Relaxed structures: amorphous Ag6Se50Te44

A learned potential made each cell by melting and quenching, and DFT then relaxed it at 0 K.

A cell of the glass, with its volume free (Ag6Se50Te44), relaxed in r2SCAN+rVV10:
100
Lattice="14.5846 0 0 0 14.5846 0 0 0 14.5846" pbc="T T T"
Se 4.203 14.413 0
Te 4.499 11.31 0.141
Se 11.201 9.1 0.23
Se 0.04 4.642 0.545
Se 10.5 13.304 0.556
Se 4.407 8.796 0.678
Se 12.579 10.789 1.17
Te 10.742 3.344 1.329
Te 9.05 5.665 1.254
Se 1.362 2.142 1.633
Te 12.225 0.325 1.661
Te 5.667 3.047 1.674
Se 14.289 6.72 1.679
Te 1.428 11.257 1.944
Se 4.114 5.071 2.05
Te 2.792 0.074 2.109
Se 7.282 11.807 2.223
Te 9.624 8.485 2.3
Te 7.435 0.157 2.722
Se 14.054 9.717 2.659
Te 9.667 11.529 3.082
Se 12.631 6.146 3.26
Te 7.898 3.07 3.432
Te 2.35 3.882 3.493
Se 3.325 8.344 3.647
Ag 4.704 1.166 3.823
Te 6.883 7.359 4.077
Se 11.011 14.551 4.328
Se 1.589 12.117 4.369
Te 13.762 13.294 4.355
Se 4.248 10.254 4.698
Te 12.265 2.106 4.957
Se 13.643 4.994 5.086
Te 11.622 8.96 5.064
Te 1.612 7.487 5.315
Se 1.619 1.546 5.529
Se 10.271 3.557 5.534
Se 9.493 10.36 5.459
Te 7.598 13.549 5.473
Te 4.819 13.415 5.587
Te 5.749 2.935 5.737
Se 8.603 6.549 5.767
Se 2.988 5.436 5.936
Te 5.992 9.248 6.32
Se 14.132 13.296 6.921
Se 13.032 9.897 6.97
Te 12.066 5.588 7.143
Se 0.189 0.981 7.323
Te 8.814 1.858 7.434
Te 3.501 2.348 7.407
Ag 4.847 6.729 7.359
Te 11.045 13.038 7.549
Se 7.427 5.969 7.706
Se 3.986 14.306 7.831
Te 14.084 7.48 7.951
Te 2.525 9.602 8.197
Te 8.198 12.517 8.196
Se 10.995 0.855 8.386
Se 10.081 8.914 8.72
Te 4.902 10.861 8.656
Se 0.994 5.304 8.849
Se 7.665 0.159 9.246
Se 5.241 3.676 9.229
Te 7.719 8.184 9.373
Te 3.174 7.035 9.671
Te 0.857 11.26 9.747
Se 10.809 5.56 9.991
Ag 13.766 9.108 10.282
Se 13.549 1.264 10.484
Se 1.321 1.37 10.545
Se 11.22 7.81 10.521
Te 4.892 0.627 10.736
Te 7.908 3.209 10.805
Te 13.041 13.261 10.825
Se 3.81 4.321 10.966
Se 5.109 8.401 11.03
Se 0.135 4.969 11.052
Ag 8.331 5.937 11.089
Te 9.891 11.767 11.306
Se 10.345 2.677 11.628
Se 5.443 13.004 11.695
Se 12.104 10.648 11.902
Se 9.894 0.396 12.018
Se 8.055 10.23 11.972
Se 14.231 7.012 12.073
Te 2.961 11.449 12.229
Te 5.825 6.364 12.473
Se 1.567 1.876 12.881
Te 4.294 2.419 13.005
Se 6.995 3.25 13.226
Ag 1.916 13.824 13.215
Se 13.869 13.353 13.324
Te 9.637 6.864 13.409
Te 1.745 7.635 13.584
Se 1.003 10.036 13.571
Se 13.222 0.994 13.845
Te 12.438 4.12 13.885
Te 8.646 0.297 14.306
Ag 7.444 11.154 14.293
Te 6.818 7.986 14.569

A cell of the glass, with its volume free (Ag6Se50Te44), relaxed in r2SCAN+rVV10:
100
Lattice="14.6073 0 0 0 14.6073 0 0 0 14.6073" pbc="T T T"
Se 6.796 5.406 0.065
Te 0.859 9.534 0.086
Te 12.662 10.131 0.099
Te 8.188 7.715 0.474
Se 9.947 2.589 0.562
Se 5.806 9.089 0.577
Te 10.986 13.368 0.624
Se 11.767 7.847 0.761
Se 1.859 13.207 0.944
Ag 4.239 5.261 0.956
Se 3.849 7.911 1.045
Te 12.007 3.936 1.288
Te 7.357 11.748 1.536
Te 0.714 6.481 1.582
Te 5.89 1.812 1.713
Se 8.855 13.863 1.921
Se 1.665 11.092 1.981
Se 0.196 14.466 2.037
Ag 8.09 3.411 2.227
Te 3.157 3.161 2.317
Te 12.191 11.632 2.459
Se 0.681 4.26 2.941
Se 9.108 5.716 3.305
Te 5.061 13.672 3.262
Se 11.744 1.118 3.429
Te 11.915 7.443 3.411
Se 14.464 7.91 3.528
Se 6.971 6.647 3.687
Te 3.402 8.073 3.676
Se 1.269 0.763 3.917
Te 5.546 9.529 4.499
Se 5.648 4.936 4.68
Se 8.583 2.627 4.802
Te 11.283 13.758 5.022
Te 11.129 3.023 5.053
Se 4.476 11.771 5.088
Te 8.894 11.151 5.202
Te 5.321 0.662 5.514
Se 3.34 3.088 5.484
Se 1.226 10.623 5.642
Se 0.68 13.776 5.571
Te 1.928 5.13 5.705
Te 13.274 10.351 5.701
Te 8.108 0.198 5.769
Se 9.125 8.668 5.915
Se 12.216 6.568 6.148
Te 9.871 5.65 6.169
Se 1.892 8.671 6.758
Te 13.245 0.071 6.873
Te 14.088 4.156 6.93
Se 6.298 4.827 6.967
Te 7.087 12.025 7.155
Se 0.789 2.126 8.003
Se 4.922 6.433 8.04
Se 12.908 10.053 8.143
Te 2.954 13.438 8.085
Se 2.829 5.365 8.335
Te 9.809 9.027 8.37
Ag 8.328 1.217 8.493
Se 10.895 1.266 8.627
Se 5.747 1.244 8.762
Se 8.836 13.015 8.871
Te 11.975 3.693 9.224
Te 1.686 9.713 9.202
Se 5.23 13.572 9.222
Te 9.635 5.708 9.296
Se 7.721 7.813 9.259
Se 13.501 6.2 9.366
Te 4.481 10.014 9.386
Se 12.501 12.231 9.512
Te 7.89 3.596 9.883
Ag 1.434 6.967 9.981
Se 0.772 2.686 10.361
Te 3.338 2.353 10.514
Te 1.336 13.545 10.5
Te 11.906 0.217 10.982
Se 12.313 7.18 11.196
Te 11.349 10.77 11.24
Te 8.759 12.065 11.247
Ag 7.627 9.553 11.354
Se 1.508 11.38 11.743
Se 3.254 0.183 11.836
Ag 12.144 2.833 11.857
Se 13.815 8.808 11.942
Te 4.918 9.561 12.065
Te 6.015 6.139 12.312
Se 1.872 6.876 12.549
Te 9.331 3.357 12.611
Se 8.871 7.555 12.688
Se 7.986 1.151 12.829
Se 3.581 5.25 12.779
Se 13.675 13.885 12.987
Te 12.395 5.169 13.313
Se 4.184 11.827 13.31
Te 5.641 1.917 13.513
Te 0.792 3.398 13.525
Te 13.271 1.591 14.081
Se 6.041 12.98 14.156
Se 2.627 1.979 14.575
Se 8.86 10.449 14.575

A cell of the glass, with its volume free (Ag6Se50Te44), relaxed in r2SCAN+rVV10:
100
Lattice="14.5386 0 0 0 14.5386 0 0 0 14.5386" pbc="T T T"
Ag 5.141 1.079 0.062
Te 6.03 4.227 0.099
Se 13.846 3.297 0.34
Te 0.499 14.333 0.294
Se 3.966 12.971 0.447
Se 13.723 12.197 0.639
Se 2.927 2.171 0.731
Se 3.217 7.385 0.701
Te 9.204 7.145 0.894
Te 11.031 0.509 1.634
Se 6.86 7.958 1.555
Se 12.625 9.029 1.674
Te 7.779 12.143 1.817
Se 10.009 10.981 1.928
Te 7.321 2.231 1.963
Te 12.562 4.707 2.127
Se 3.467 3.351 2.754
Se 0.701 0.091 2.871
Se 4.296 13.007 2.886
Se 8.895 4.214 2.961
Se 1.243 10.667 2.981
Te 5.798 6.255 3.137
Te 0.607 6.196 3.246
Ag 13.164 13.174 3.407
Te 3.75 10.618 3.532
Se 8.802 0.309 3.65
Se 5.214 2.191 3.745
Se 12.496 2.869 3.965
Te 13.154 8.164 3.997
Te 0.442 2.371 4.079
Se 11.241 6.533 4.3
Te 10.779 12.736 4.528
Se 2.219 7.876 4.596
Te 6.995 11.195 4.857
Te 8.844 9.162 4.952
Se 0.214 11.541 5.072
Se 5.711 7.606 5.278
Se 7.022 0.291 5.394
Te 9.297 3.643 5.399
Te 11.257 10.285 5.877
Te 3.317 5.984 5.965
Se 2.141 12.618 5.978
Te 0.642 4.885 6.167
Se 2.985 1.598 6.368
Te 6.8 3.921 6.508
Ag 9.999 6.299 6.627
Se 11.744 14.183 6.56
Te 7.309 6.515 7.434
Te 5.518 11.66 7.37
Te 1.033 14.501 7.396
Te 8.429 0.559 7.535
Se 3.63 9.991 7.522
Se 12.928 7.165 7.597
Se 13.14 12.65 7.639
Se 12.727 2.655 7.81
Se 3.808 2.882 8.12
Se 8.601 12.736 8.223
Se 10.801 8.217 8.372
Se 8.102 9.253 8.541
Se 0.678 9.895 8.643
Se 6.151 1.136 8.681
Te 1.749 4.463 8.784
Te 11.298 4.455 9.134
Te 4.283 7.981 9.052
Se 14.472 7.701 9.235
Te 0.002 2.38 9.651
Te 3.243 13.985 9.807
Ag 6.62 11.707 10.048
Te 10.808 11.774 10.005
Te 7.53 5.593 10.301
Se 5.091 5.014 10.476
Se 10.632 7.179 10.542
Se 10.871 14.441 10.523
Se 9.974 2.92 10.693
Te 7.979 8.501 10.922
Ag 13.371 4.804 10.969
Te 1.766 10.22 10.952
Se 5.291 9.206 11.051
Te 6.836 0.821 11.241
Te 1.163 12.87 11.295
Se 12.693 10.684 11.578
Se 8.864 11.369 11.607
Se 5.179 13.366 11.564
Te 2.443 2.278 11.904
Se 0.634 6.253 12.022
Ag 5.213 2.889 12.115
Te 12.535 0.079 12.426
Te 11.914 3.351 12.99
Se 3.975 6.376 13.232
Se 11.352 5.925 13.337
Se 11.419 10.071 13.404
Te 1.992 4.539 13.561
Te 8.416 5.206 13.567
Se 7.335 14.47 13.949
Te 9.342 1.58 14.137
Te 13.919 7.431 14.14
Se 7.151 10.788 14.144
Te 4.602 10.658 14.316
Te 11.142 12.615 14.441
Se 1.543 8.892 14.531

A cell of the glass, with its volume free (Ag6Se50Te44), relaxed in r2SCAN+rVV10:
100
Lattice="14.6306 0 0 0 14.6306 0 0 0 14.6306" pbc="T T T"
Te 5.782 5.232 0.001
Se 10.231 9.856 0.111
Te 2.774 8.599 0.219
Se 13.731 1.199 0.268
Se 12.202 4.881 0.334
Te 5.394 0.041 0.51
Se 10.57 14.199 1.043
Se 6.861 11.074 1.115
Ag 11.259 7.606 1.27
Se 6.901 3.393 1.573
Ag 0.924 2.256 1.734
Se 12.767 14.157 1.718
Te 9.262 4.33 1.84
Se 8.806 6.81 1.848
Se 9.025 10.807 1.911
Te 13.943 7.761 2.044
Te 14.065 4.898 2.051
Se 3.392 2.847 2.154
Se 3.423 11.536 2.305
Te 2.817 14.056 2.508
Te 0.415 11.232 2.733
Se 4.565 6.8 2.965
Se 12.399 10.776 2.956
Te 6.901 0.371 3.422
Te 9.658 0.772 3.746
Ag 0.418 13.802 3.939
Se 4.671 10.335 4.137
Se 3.717 2.102 4.339
Se 6.124 5.725 4.341
Se 0.322 1.798 4.354
Se 3.407 8.335 4.382
Te 12.521 2.494 4.611
Te 7.96 7.504 4.611
Se 6.491 12.844 4.569
Se 11.679 5.975 4.752
Se 9.087 2.984 4.947
Se 0.872 10.276 5.033
Te 13.615 7.672 5.109
Te 9.713 10.369 5.184
Te 12.524 10.55 5.496
Te 12.746 13.502 5.539
Te 1.496 5.265 5.563
Se 3.735 4.039 5.745
Se 1.901 13.011 6.269
Te 9.863 5.801 6.542
Ag 4.007 11.492 6.533
Se 5.969 13.341 7.016
Te 5.426 1.164 7.128
Se 12.174 2.095 7.117
Se 9.31 14.252 7.082
Se 6.941 7.968 7.155
Se 6.977 10.336 7.209
Te 2.383 0.663 7.302
Te 8.406 1.962 7.345
Se 7.019 4.74 7.554
Se 9.192 10.985 7.692
Te 3.83 8.93 7.776
Te 13.977 13.063 7.974
Te 0.487 3.956 8.096
Se 1.437 9.853 8.195
Te 11.285 4.181 8.496
Te 13.375 6.667 8.746
Se 11.413 8.564 8.86
Se 11.735 12.348 9.078
Te 2.894 4.746 9.275
Se 2.373 14.064 9.601
Te 10.329 14.418 9.663
Se 0.503 8.363 9.766
Te 7.357 4.745 10.038
Se 4.473 10.162 10.037
Se 5.394 6.407 10.231
Se 14.262 2.251 10.304
Te 5.865 13.193 10.304
Te 6.668 1.201 10.57
Te 6.881 9.289 10.561
Te 8.336 11.886 10.615
Te 9.651 6.476 10.84
Se 11.814 9.634 10.921
Te 1.846 1.376 11.239
Ag 13.274 6.033 11.437
Te 1.751 5.787 11.587
Te 1.554 11.276 11.742
Se 11.687 14.6 12.081
Se 11.623 7.809 12.44
Te 10.204 2.566 12.518
Te 4.373 7.31 12.588
Te 13.238 3.644 12.705
Se 14.496 12.88 12.719
Se 7.86 1.333 12.842
Se 9.292 5.056 12.949
Se 6.542 8.9 13.033
Se 4.571 3.45 13.271
Se 3.672 14.186 13.265
Te 10.706 12.609 13.404
Te 2.03 3.772 13.629
Se 12.922 11.398 13.846
Te 0.237 8.052 13.86
Te 3.317 11.372 13.864
Se 7.17 12.98 14.339
Ag 1.429 0.044 14.522

A cell of the glass, with its volume free (Ag6Se50Te44), relaxed in r2SCAN+rVV10:
100
Lattice="14.6008 0 0 0 14.6008 0 0 0 14.6008" pbc="T T T"
Te 5.043 11.587 0.179
Se 8.476 13.378 0.153
Se 10.017 2.141 0.313
Se 2.345 4.626 0.515
Te 13.74 9.373 0.543
Se 2.221 0.976 0.622
Se 1.866 6.897 0.781
Te 10.438 10.072 0.836
Te 9.562 7.34 0.923
Te 5.773 2.616 1.174
Se 11.963 3.076 1.255
Se 8.171 11.461 1.442
Se 7.092 7.61 1.514
Te 13.449 14.345 1.469
Se 4.321 0.53 1.585
Te 14.135 6.818 2.099
Te 9.35 0.385 2.202
Se 2.695 9.479 2.612
Te 4.65 4.665 2.668
Se 13.896 10.877 2.781
Se 0.74 1.144 3.013
Te 0.358 3.693 2.961
Se 4.238 8.211 3.801
Te 11.426 10.499 3.848
Se 10.938 12.984 3.771
Te 6.564 13.396 3.802
Se 2.956 11.721 3.884
Se 8.46 4.217 4.039
Se 11.85 6.96 4.001
Ag 0.5 8.924 4.069
Se 10.857 1.577 4.16
Se 8.518 9.962 4.177
Ag 2.521 4.405 4.594
Se 6.266 4.449 4.773
Te 5.188 11.283 4.946
Se 13.33 3.853 5.021
Te 8.764 7.561 5.007
Se 5.727 0.769 5.278
Se 8.92 2.04 5.294
Te 2.186 7.206 5.335
Ag 8.792 12.456 5.368
Se 13.09 8.069 5.634
Te 0.318 13.12 5.636
Te 2.709 14.524 5.577
Te 6.235 7.107 6.258
Se 13.272 0.203 6.743
Te 14.55 2.373 6.739
Se 3.441 3.854 6.947
Se 8.83 14.391 7.108
Te 14.516 6.238 7.153
Se 12.191 11.628 7.262
Te 3.163 9.52 7.388
Se 6.566 0.179 7.456
Te 10.627 4.665 7.471
Se 0.66 10.087 7.529
Se 9.983 10.887 7.618
Te 10.152 8.313 7.893
Se 6.283 8.986 8.115
Te 3.035 0.664 8.25
Se 7.075 3.409 8.48
Se 1.811 4.459 8.557
Te 11.65 2.449 8.891
Se 0.166 8.176 8.894
Te 8.554 5.548 9.038
Se 4.1 11.453 9.002
Te 4 6.072 9.351
Te 2.095 12.948 9.454
Te 12.849 12.293 9.726
Se 6.181 7.583 10.015
Se 5.552 3.166 10.238
Se 11.207 8.03 10.303
Te 9.259 1.954 10.417
Te 10.191 12.871 10.42
Te 6.875 13.473 10.885
Te 13.23 3.644 10.987
Se 1.022 10.281 11.063
Ag 12.812 9.962 11.332
Te 0.457 6.089 11.446
Se 3.105 6.717 11.724
Se 2.811 2.87 11.811
Te 9.111 8.415 11.773
Se 10.617 0.331 11.887
Te 5.095 11.45 11.928
Te 6.559 1.353 12.037
Se 0.329 0.028 12.116
Te 10.53 4.438 12.406
Te 2.784 0.45 12.58
Se 6.359 5.645 12.781
Se 13.331 7.567 12.794
Se 9.927 10.55 12.805
Te 2.556 9.69 12.891
Ag 0.617 3.862 13.241
Se 13.609 11.539 13.435
Ag 4.501 3.871 13.552
Se 8.214 4.558 13.828
Te 13.655 1.545 13.912
Te 6.032 8.052 13.868
Te 12.383 5.44 14.385
Se 11.867 12.805 14.392
Te 2.29 11.973 14.568

A cell of the glass, with its volume free (Ag6Se50Te44), relaxed in r2SCAN+rVV10:
100
Lattice="14.5084 0 0 0 14.5084 0 0 0 14.5084" pbc="T T T"
Se 2.879 6.265 0.004
Te 9.054 3.467 0.086
Se 14.221 3.58 0.148
Se 2.913 13.359 0.202
Te 0.292 7.14 0.305
Se 10.461 1.388 0.738
Se 7.957 12.149 0.853
Te 12.036 7.215 1.646
Ag 3.948 7.864 1.899
Te 1.277 9.257 1.867
Se 5.158 0.721 1.955
Se 5.454 10.045 2.142
Se 14.482 12.876 2.152
Te 8.647 8.337 2.267
Se 10.956 11.007 2.344
Te 12.038 13.335 2.712
Se 2.036 3.878 2.926
Te 12.809 4.371 2.87
Se 5.343 5.654 2.935
Se 9.096 5.917 3.128
Te 3.367 11.601 3.083
Te 6.308 2.313 3.649
Te 13.304 8.857 3.714
Te 1.958 1.338 3.829
Se 8.48 13.764 3.875
Te 13.189 1.797 3.982
Se 1.153 12.938 4.244
Te 10.441 2.463 4.269
Te 3.484 5.005 4.633
Se 0.305 6.957 4.668
Te 7.815 9.44 4.74
Te 7.253 5.448 4.813
Se 3.409 8.206 4.923
Se 13.19 5.369 5.242
Se 4.036 10.539 5.283
Te 6.568 12.984 5.251
Se 11.371 7.83 5.518
Se 9.71 0.399 5.595
Se 5.598 0.983 5.694
Se 10.183 9.837 5.711
Se 12.405 12.093 6.035
Se 1.357 2.044 6.206
Se 13.729 13.988 6.506
Se 3.097 13.081 6.704
Se 9.682 5.16 6.75
Te 4.797 7.362 6.935
Se 0.76 10.116 7.077
Ag 6.539 2.545 7.723
Se 7.079 10.123 7.666
Se 13.131 10.763 7.849
Se 8.818 7.098 7.916
Se 8.934 11.553 7.923
Te 3.176 1.047 7.98
Se 1.51 5.542 7.984
Te 12.061 0.673 8.066
Te 9.157 3.087 8.246
Se 2.27 11.481 8.244
Se 7.957 13.685 8.29
Se 4.245 3.673 8.38
Te 13.82 6.935 8.485
Se 2.94 7.315 8.767
Se 6.934 6.25 9.027
Te 14.11 2.925 9.36
Se 12.338 5.092 9.39
Se 1.312 0.744 9.748
Te 10.996 8.669 9.74
Te 5.633 12.042 9.802
Ag 6.578 8.724 9.928
Te 12.829 13.692 10.379
Se 4.556 14.227 10.561
Se 0.784 10.034 10.71
Te 8.799 13.934 10.735
Te 4.12 9.807 10.795
Te 6.813 1.52 10.866
Te 4.682 3.738 10.963
Te 9.068 3.47 11.159
Se 0.872 4.245 11.27
Te 0.397 7.686 11.297
Se 11.988 10.498 11.441
Te 12.118 1.624 11.566
Ag 7.619 5.855 11.576
Ag 2.553 2.099 11.697
Se 9.896 7.485 11.7
Te 3.433 6.782 12.046
Te 8.252 9.572 12.114
Te 13.038 4.644 12.628
Ag 5.972 7.951 12.649
Te 1.762 11.965 12.793
Se 13.899 12.826 13.204
Se 10.635 0.106 13.267
Te 6.622 12.048 13.255
Se 12.23 9.304 13.424
Se 5.133 3.783 14.006
Te 13.921 0.91 14.194
Se 10.786 5.388 14.201
Te 4.711 10.027 14.224
Te 2.183 1.266 14.324
Te 6.287 1.439 14.258
Te 6.781 5.792 14.26
Te 10.23 10.939 14.346
